Relaxed surfaces of Co2Ga4O9 (C2/m)

Miller indices refer to the conventional cell with roughly a = 35.0 Å, b = 3.0 Å, c = 5.8 Å, beta = 94.6°. A slab's termination, or an adsorbate's site, needn't be the most stable one. Unless it was free, the lattice is the bulk crystal's, which may come from another functional.

A (100) slab (4 Co, 8 Ga and 18 O atoms), relaxed in r2SCAN+U:
30
Lattice="2.9847 0 0 0 5.751 0 0 0 29.6147" pbc="T T F"
O 0 1.647 7.045
O 0 4.157 7.046
Ga 1.492 2.902 7.303
Ga 0 0.028 7.959
O 1.492 0.016 9.033
O 1.492 2.896 9.207
Ga 0 2.989 10.241
Co 1.492 0.045 10.945
O 0 1.299 11.069
O 0 4.594 11.112
O 1.492 0.209 12.843
O 1.492 2.687 12.808
Co 0 1.47 12.953
Ga 1.492 4.285 13.729
O 0 1.488 14.849
O 0 4.361 14.766
Ga 1.492 1.565 15.886
Co 0 4.38 16.662
O 1.492 3.162 16.807
O 1.492 5.64 16.772
O 0 1.255 18.503
O 0 4.55 18.546
Co 1.492 0.054 18.67
Ga 0 2.86 19.374
O 1.492 2.953 20.408
O 1.492 0.082 20.582
Ga 0 0.07 21.656
Ga 1.492 2.947 22.312
O 0 1.693 22.569
O 0 4.202 22.57

A (11-2) slab (20 Co, 40 Ga and 90 O atoms), relaxed in r2SCAN+U:
150
Lattice="8.2891 0 0 -2.0552 17.4519 0 0 0 24.4705" pbc="T T F"
O 4.726 11.819 7.842
O -1.519 17.38 7.764
O 2.661 5.789 7.87
O 7.19 5.82 7.936
O 0.817 7.628 7.947
O 0.966 11.751 7.934
O 2.606 13.618 7.943
O 2.753 1.986 8.047
O 7.027 9.687 7.971
O 4.703 15.293 7.977
O 3.053 17.313 7.971
O 4.767 3.638 8.066
Co 0.856 1.831 8.231
Ga 0.779 5.709 8.186
Ga 7.17 7.763 8.237
O 5.15 7.928 8.213
O 3.157 9.695 8.17
Ga 2.85 11.686 8.173
Co 2.871 15.463 8.224
Ga 4.9 17.404 8.21
O 7.267 1.845 8.286
O 1.012 3.743 8.292
Co 2.961 3.84 8.257
Ga 2.712 7.631 8.337
Ga 5.149 9.875 8.273
Co 0.818 13.583 8.267
O 0.91 15.457 8.337
O -1.181 13.919 8.364
Ga 5.165 13.529 8.511
Ga -0.945 15.858 8.507
Ga 6.034 4.645 8.856
Ga 4.107 1.123 8.962
Ga -0.056 10.644 9.008
O 2.95 0.007 10.021
O 5.023 5.698 10.045
O -1.182 11.725 10.039
O 2.977 11.685 10.05
O 0.719 1.921 10.071
O 2.736 3.684 10.079
O 0.882 5.668 10.078
O 7.032 7.773 10.122
O 0.827 13.675 10.125
O 2.84 15.414 10.059
O 5.079 17.406 10.073
Co 7.064 1.851 10.175
Co 0.838 3.811 10.212
O 7.177 3.761 10.237
Ga 5.123 7.604 10.212
O 3.121 7.85 10.174
O 4.98 9.73 10.182
O 1.011 9.767 10.226
O 5.174 1.889 10.28
Ga 2.96 9.792 10.258
Co -1.105 13.62 10.308
Co 0.975 15.587 10.291
O 5.326 13.695 10.356
O -0.936 15.508 10.372
Ga 3.884 4.709 11.067
Ga -0.095 6.775 11.113
Ga 4.055 16.353 11.123
Ga 1.939 0.981 11.179
Ga 6.096 10.768 11.232
Ga 2.129 12.782 11.219
O 6.879 1.976 12.111
O 0.605 3.712 12.111
O 4.862 7.63 12.117
Ga 0.79 9.871 12.139
Co 4.95 1.822 12.153
Co 7.007 3.872 12.188
O 2.829 5.673 12.226
O 7.122 5.748 12.208
O 2.808 9.648 12.206
O 0.947 11.789 12.244
O -1.263 13.693 12.215
O 0.74 15.546 12.168
O 2.974 17.39 12.199
O 0.801 0.073 12.272
O 3.036 1.916 12.302
O 5.038 3.77 12.256
Ga 2.986 7.591 12.332
O 0.968 7.815 12.265
O 4.943 11.714 12.263
Co 5.058 13.59 12.283
Co -1.174 15.641 12.317
O -1.087 9.833 12.354
O 3.171 13.75 12.359
O 5.186 15.487 12.36
Ga 5.968 6.695 13.239
Ga 8.009 1.109 13.348
Ga 1.646 4.68 13.252
Ga 1.836 16.481 13.291
Ga 3.87 10.687 13.358
Ga -0.108 12.754 13.404
O 4.711 1.955 14.098
O 6.739 3.767 14.115
Co 2.801 1.875 14.179
Co 4.88 3.842 14.162
Ga 0.816 7.671 14.212
O 2.764 7.696 14.245
O 4.888 13.701 14.234
O -1.398 15.573 14.19
O 2.949 3.787 14.346
O 7.084 7.732 14.289
O 0.654 9.612 14.297
O 5.032 9.689 14.349
Ga 6.942 9.859 14.258
Co 2.937 13.652 14.258
Co 5.001 15.611 14.296
O 2.88 0.003 14.449
O 6.986 0.056 14.398
O 0.936 2.049 14.412
O 4.958 5.737 14.431
O 0.799 5.777 14.421
O -1.247 11.764 14.425
O 2.893 11.794 14.392
O 1.039 13.779 14.391
O 3.056 15.541 14.399
Ga 3.831 6.819 15.462
Ga -0.331 16.34 15.508
Ga 6.031 12.817 15.614
Ga 4.721 1.605 15.963
Ga 6.899 3.934 15.959
O 2.866 2.005 16.134
O 4.957 3.543 16.106
Ga 1.064 9.831 16.134
Co 0.905 2 16.246
Co 2.957 3.88 16.204
Ga 6.916 7.588 16.197
Ga 4.895 9.699 16.233
Co 0.815 13.622 16.213
O 2.764 13.719 16.179
Co 2.92 15.632 16.24
O 4.798 15.618 16.184
Ga 7.164 0.058 16.261
Ga 0.925 5.777 16.297
O 0.619 7.768 16.3
O 6.914 9.535 16.258
Ga 2.997 11.753 16.284
O -0.992 13.825 16.404
O 1.023 15.476 16.423
O 0.723 0.149 16.5
O 7.361 2.169 16.494
O 1.17 3.844 16.527
O 2.81 5.712 16.537
O 5.037 7.776 16.499
O 2.959 9.834 16.524
O 4.875 11.643 16.534
O 7.338 5.643 16.629
O 1.115 11.673 16.6
O 5.294 0.083 16.706

A (20-1) slab (8 Co, 16 Ga and 36 O atoms), relaxed in r2SCAN+U:
60
Lattice="2.9847 0 0 1.4924 17.9829 0 0 0 24.5916" pbc="T T F"
O 1.492 1.237 7.237
O 2.985 7.742 7.189
O 1.492 14.061 7.375
Co 1.492 2.996 7.733
O 1.492 5.008 7.743
Ga 2.985 15.405 7.812
O 1.492 16.66 7.757
O 2.985 11.293 7.895
Ga 2.985 6.131 8.06
Ga 2.985 9.306 8.092
Co 2.985 0.57 8.305
Ga 1.492 12.433 8.264
O 2.985 2.563 8.759
O 1.492 9.166 9.146
O 1.492 0.368 9.505
O 2.985 14.62 9.506
O 2.985 6.464 9.95
O 1.492 12.538 10.251
Ga 2.985 3.108 10.603
Co 1.492 14.426 10.623
O 1.492 4.162 10.692
Ga 1.492 9.406 10.953
O 1.492 16.245 10.966
Ga 2.985 17.251 10.953
Ga 1.492 6.114 11.099
O 2.985 10.362 11.196
Co 2.985 12.196 11.499
O 2.985 14.024 11.816
O 2.985 1.788 11.862
O 1.492 7.941 12.054
O 2.985 5.88 12.537
O 1.492 12.033 12.73
O 2.985 17.78 12.775
Co 1.492 1.625 13.093
O 1.492 3.459 13.396
Ga 2.985 7.707 13.493
Ga 2.985 4.415 13.639
Ga 2.985 14.553 13.639
O 1.492 15.559 13.626
O 2.985 9.659 13.9
Ga 1.492 10.713 13.988
Co 1.492 17.378 13.969
O 2.985 1.283 14.341
O 1.492 7.357 14.642
O 2.985 13.453 15.086
O 2.985 17.184 15.086
O 2.985 4.655 15.446
O 1.492 11.258 15.833
Ga 2.985 1.388 16.327
Co 1.492 13.251 16.286
Ga 1.492 4.515 16.499
Ga 1.492 7.69 16.531
O 1.492 2.528 16.697
O 2.985 8.813 16.849
O 1.492 15.144 16.834
Ga 2.985 16.399 16.78
Co 2.985 10.825 16.858
O 1.492 17.743 17.216
O 1.492 6.079 17.403
O 2.985 12.584 17.355

A (111) slab (16 Co, 32 Ga and 72 O atoms), relaxed in r2SCAN+U:
120
Lattice="6.4794 0 0 -0.5669 17.5634 0 0 0 24.2445" pbc="T T F"
O 1.14 7.621 6.942
O 3.104 13.854 7.059
O 5.442 5.656 7.262
O 1.179 11.74 7.279
O 2.74 17.485 7.505
O 5.505 2.287 7.626
Co 3.105 15.679 7.565
Ga 2.422 6.78 7.773
Ga 5.972 7.337 7.772
O 5.643 9.349 7.84
Co 1.31 13.423 7.822
Ga 4.416 12.982 7.916
O 3.34 3.506 7.971
Ga 3.799 1.674 8.144
O 1.427 15.385 8.133
Ga 5.065 4.246 8.307
O 3.905 7.587 8.4
Ga 0.632 10.395 8.383
O 1.651 1.727 8.501
O 6.027 13.505 8.453
Ga 1.096 17.409 8.462
Ga 3.948 9.527 8.676
O 3.813 11.48 8.72
O 5.737 17.307 8.685
Co 1.769 3.57 8.852
O 1.778 5.453 8.852
Co 6.282 1.679 9.191
O 2.075 9.487 9.19
O 3.698 15.153 9.208
O 0 3.487 9.549
O 1.75 13.289 9.637
O -0.232 7.318 9.692
O 4.558 1.621 9.913
O -0.087 11.221 9.946
O 4.419 5.187 9.979
Co 1.879 15.154 10.006
Ga 5.133 16.129 9.951
O 1.792 17.004 10.149
Ga 3.178 12.207 10.327
Co -0.086 13.093 10.302
Ga 1.122 6.284 10.358
Ga 4.487 7.041 10.381
O 4.312 9.146 10.528
O 2.203 3.299 10.616
O 0.058 14.991 10.615
O 4.623 13.107 11.004
O 0.348 1.404 11.071
O 2.577 7.234 11.055
Ga 2.37 9.206 11.138
Ga 3.765 4.057 11.224
Ga 5.801 10.05 11.214
Co 0.475 3.292 11.384
O 4.418 16.879 11.445
O 2.404 11.11 11.515
Ga 1.842 0.401 11.607
O 0.482 5.153 11.622
Co 4.998 1.203 11.71
O 2.278 14.82 11.812
O 0.656 9.057 11.951
O 5.156 3.086 12.066
O 0.361 12.988 12.178
O 4.861 7.016 12.294
O 3.24 1.254 12.432
Co 0.519 14.87 12.534
O 5.036 10.92 12.623
Ga 3.676 15.672 12.638
O 3.113 4.964 12.73
O 0.532 16.758 12.799
Co 5.043 12.781 12.861
Ga 6.196 6.024 13.03
Ga 1.753 12.016 13.02
Ga 3.148 6.868 13.107
O 0.894 2.966 13.241
O 2.94 8.839 13.19
O 5.169 14.669 13.174
O 5.46 1.083 13.629
O 3.314 12.774 13.628
O 1.205 6.928 13.716
Co 5.603 2.98 13.942
Ga 2.339 3.867 13.918
Ga 1.031 9.033 13.863
Ga 4.395 9.79 13.887
O 3.159 16.633 14.096
Co 3.639 0.919 14.239
O 5.605 4.853 14.298
O 1.099 10.887 14.265
O 0.96 14.452 14.331
Ga -0.183 17.508 14.293
O 3.768 2.785 14.608
O 5.75 8.755 14.553
O 5.517 12.586 14.695
O 1.82 0.92 15.037
O 3.442 6.586 15.054
Co 5.715 14.394 15.053
O 3.739 10.621 15.393
Co 3.748 12.503 15.392
O 1.704 4.593 15.525
Ga 1.569 6.547 15.569
O 5.693 16.33 15.56
O 3.866 14.346 15.744
O 5.97 2.568 15.792
O 1.613 8.487 15.845
Ga 3.855 16.227 15.782
Ga 4.886 5.679 15.862
Ga 0.453 11.827 15.937
O 4.09 0.689 16.111
Ga 1.719 14.399 16.1
Ga 1.102 3.091 16.329
O 2.177 12.567 16.273
Co 4.208 2.65 16.422
O -0.126 6.724 16.405
Ga 6.025 8.737 16.473
Ga 3.096 9.293 16.472
O 0.012 13.786 16.619
Co 2.413 0.394 16.679
O 2.211 16.152 16.74
O 4.339 4.333 16.965
O 0.076 10.418 16.983
O 2.414 2.22 17.186
O 4.378 8.453 17.302

A (711) slab (20 Co, 40 Ga and 90 O atoms), relaxed in r2SCAN+U:
150
Lattice="6.4794 0 0 -2.9216 20.0758 0 0 0 27.6034" pbc="T T F"
O 1.402 3.985 6.98
O 3.464 6.31 7.341
Ga 2.875 4.672 7.821
Ga -0.152 4.038 7.862
O 5.239 8.288 7.884
O 4.468 3.567 8.087
Ga 0.376 7.595 8.35
O 0.81 9.611 8.321
Co 3.603 7.627 8.518
O -0.266 5.793 8.588
O 2.74 12.111 8.595
Co -0.951 9.748 8.975
O -1.854 14.016 9.115
O 1.907 7.351 9.245
Ga 2.176 10.517 9.183
O 0.086 2.76 9.265
O 3.7 9.362 9.499
Ga -0.214 13.335 9.513
O 0.192 15.381 9.473
O 2.021 17.896 9.57
O 2.307 4.705 9.655
Ga 4.753 2.676 9.821
O -0.835 11.523 9.751
Co 2.967 13.445 9.765
O -2.266 19.864 9.949
O 4.069 6.837 10.147
Ga 1.607 3.126 10.246
Co -1.55 15.501 10.158
Ga 5.597 5.736 10.305
Ga 1.575 16.329 10.291
O 3.068 1.975 10.364
O -0.527 8.653 10.429
O 1.27 13.233 10.513
Ga -0.893 18.93 10.47
Ga 2.6 19.267 10.65
Co 2.286 6.278 10.707
O 3.096 15.19 10.694
O 4.84 4.194 10.928
O -1.441 17.236 10.943
O 1.649 10.618 10.966
Co 4.181 8.409 11.16
O 0.629 19.362 11.324
O 5.292 1.202 11.376
O 0.536 6.033 11.418
O 3.468 12.691 11.393
Ga 0.947 9.063 11.532
Ga -1.467 11.545 11.467
O 2.408 7.895 11.748
O -1.139 14.52 11.679
O 0.932 3.307 11.956
Co 1.658 12.189 11.984
Ga 3.432 1.085 12.101
O 4.24 10.032 12.113
O 1.029 16.539 12.081
O 2.727 5.419 12.401
Co 3.577 14.286 12.403
O 2.923 18.583 12.417
Ga 0.208 1.723 12.515
Ga 4.216 4.308 12.633
Ga -2.153 17.418 12.644
O 4.623 7.293 12.675
O -0.106 11.942 12.656
Ga 0.346 14.995 12.734
O 1.648 0.591 12.758
Co 0.928 4.944 12.937
O 1.792 13.817 12.993
Ga 1.185 18.141 13.12
O 3.513 2.699 13.171
O 0.292 9.24 13.22
Co 2.872 7.022 13.41
O 3.642 15.908 13.388
O 5.66 4.687 13.686
O 2.117 11.339 13.652
O -0.75 17.993 13.731
Ga -0.445 7.677 13.789
Ga 3.626 10.214 13.814
O 4 13.204 13.917
O 1.009 19.973 13.872
O 1.063 6.552 13.951
O 6.019 1.983 14.216
Co 0.308 10.869 14.193
O 2.889 8.65 14.384
O -0.332 15.192 14.433
Ga -0.926 19.826 14.483
O 1.389 4.074 14.61
Co 2.253 12.947 14.666
O 1.532 17.3 14.845
Ga 2.835 2.896 14.869
O 3.287 5.949 14.948
O -1.443 10.597 14.928
Ga 5.334 0.472 14.96
Ga -1.036 13.582 14.97
Ga 2.972 16.168 15.089
Co -0.396 3.605 15.2
O 0.454 12.472 15.203
O -2.664 19.384 15.187
O 2.152 1.352 15.522
O -1.059 7.859 15.49
Ga -0.251 16.806 15.502
Co 1.523 5.702 15.619
O 2.249 14.584 15.648
O 4.32 3.371 15.924
O 0.772 9.995 15.855
Ga 4.648 6.346 16.136
Ga 2.234 8.828 16.072
O -0.287 5.199 16.211
O 2.645 11.858 16.185
O -2.112 16.689 16.228
O -0.37 18.605 16.28
Co -1.001 9.482 16.444
O 1.532 7.273 16.637
O 4.621 0.655 16.661
O -1.659 13.697 16.675
O 0.085 2.7 16.91
Co 0.895 11.613 16.897
Ga -2.341 18.7 16.954
O 1.91 4.657 17.091
Ga 1.152 19.037 17.133
O 3.708 9.238 17.175
O 0.113 15.916 17.24
Ga 1.606 1.562 17.313
Ga 4.063 12.155 17.299
Co 4.731 2.39 17.445
Ga 1.573 14.764 17.358
O -0.889 11.054 17.457
O 2.525 18.103 17.654
Co 0.214 4.445 17.839
Ga -1.572 15.215 17.782
O 4.015 6.368 17.852
O 0.874 13.186 17.949
O -1.762 20.07 18.033
O 2.989 2.51 18.13
Ga 3.395 4.556 18.09
O -0.519 8.529 18.104
O 3.094 15.13 18.338
Ga 1.004 7.373 18.42
O 1.274 10.54 18.359
O 5.034 3.875 18.489
Co 4.132 8.143 18.629
O 0.441 5.78 19.008
O 3.447 12.097 19.015
Co -0.422 10.264 19.085
O 2.37 8.28 19.283
Ga 2.804 10.296 19.254
O -1.287 14.324 19.516
O 4.421 9.603 19.72
Ga 3.333 13.853 19.741
Ga 0.306 13.219 19.782
O -0.284 11.581 20.262
O 1.779 13.906 20.623

A (311) slab (16 Co, 32 Ga and 72 O atoms), relaxed in r2SCAN+U with the first 50 atoms held:
120
Lattice="6.4794 0 0 0.808 18.0543 0 0 0 24.2656" pbc="T T F"
O 3.639 14.459 10.236
O 5.813 16.491 10.202
Ga 4.508 6.346 10.292
O 1.725 12.586 10.451
Ga 2.644 17.556 10.522
Co 0.502 2.36 10.564
O 6.353 10.479 10.638
Co 5.017 0.266 10.693
Ga 3.676 3.121 10.73
O 4.308 8.329 10.71
O 2.584 6.332 10.995
Ga 3.216 11.54 10.975
Co 1.876 14.396 11.012
O 0.54 4.183 11.067
Co 6.39 12.301 11.141
Ga 5.056 15.159 11.182
O 5.168 2.075 11.254
Ga 2.384 8.316 11.413
O 3.253 0.202 11.469
O 1.887 16.224 11.503
Ga 5.699 9.125 11.668
O 6.545 14.105 11.702
O 4.628 12.246 11.92
O 2.47 10.192 11.956
O 4.897 5.937 12.132
O 0.621 8.046 12.134
O 0.889 1.736 12.346
O 3.048 3.791 12.309
Ga 6.298 4.857 12.598
O 6.26 17.931 12.563
O 2.264 13.781 12.797
O 4.438 15.812 12.763
Ga 3.133 5.667 12.853
O 6.829 11.907 13.012
Co 5.606 1.682 13.124
Ga 1.269 16.878 13.083
O 4.978 9.8 13.199
Ga 2.301 2.442 13.291
O 2.933 7.65 13.271
Co 4.45 17.641 13.254
Ga 1.841 10.862 13.536
O 5.644 3.504 13.628
O 1.209 5.654 13.555
Co 6.98 13.717 13.573
Co 5.016 11.622 13.702
Ga 3.681 14.48 13.743
O 3.793 1.397 13.815
Ga 1.009 7.637 13.974
O 2.687 17.578 14.03
O 6.992 15.546 14.063
O 1.074 7.301 6.919
O 5.258 5.381 7.061
O 1.53 1.279 7.47
O 3.571 2.76 7.497
O 6.971 17.288 7.528
Ga 2.44 6.459 7.6
Ga 5.91 6.999 7.742
O 2.917 13.387 7.915
O 4.956 14.833 7.935
Ga 4.925 3.918 8.05
O 1.098 11.333 7.951
Ga 3.09 0.658 8.126
Co 1.832 3.002 8.099
Co 6.341 0.873 8.238
O 5.627 8.949 8.178
O 1.909 4.893 8.423
O 3.865 7.185 8.42
Co 3.214 15.118 8.55
Ga 6.337 15.924 8.515
Ga 4.481 12.771 8.566
O 6.457 2.821 8.676
Co 1.26 12.947 8.681
Ga 0.573 9.921 8.936
O 3.293 17.047 8.868
O 4.637 0.845 8.988
Ga 3.913 9.132 8.986
O 1.381 14.867 9.154
O 3.88 11.066 9.29
O 6.027 12.903 9.437
O 2.063 8.912 9.532
O 6.265 6.586 9.59
O 4.352 4.498 9.746
O 2.242 2.366 9.797
O 0.338 0.571 10.02
Ga 1.199 5.51 10.019
Ga 4.318 8.473 14.247
O 5.179 13.412 14.245
O 1.165 9.485 14.52
O 3.276 11.616 14.468
O 3.455 5.071 14.733
O 5.732 7.396 14.676
O 5.97 1.08 14.829
O 1.638 2.916 14.976
O 4.945 17.169 15.112
Ga 4.945 4.062 15.329
Ga 1.604 4.85 15.28
O 0.88 13.138 15.277
O 3.032 14.99 15.398
Co 4.258 1.035 15.585
O 5.54 11.161 15.589
Ga 1.037 1.211 15.7
Co 3.111 16.919 15.716
O 1.653 6.797 15.845
O 3.608 9.089 15.843
Ga 6.468 16.112 15.75
Co 5.655 13.11 16.027
O 6.37 5.034 16.087
Ga 2.427 13.325 16.139
Ga 0.592 10.064 16.216
Co 3.686 10.981 16.167
O 4.42 2.649 16.314
O 1.369 17.204 16.331
O 2.6 0.596 16.35
Ga 6.087 6.984 16.523
Ga 3.077 7.524 16.666
O 5.834 14.749 16.737
O 1.947 11.223 16.769
O 3.987 12.704 16.796
O 6.739 8.602 17.205
O 4.443 6.682 17.346
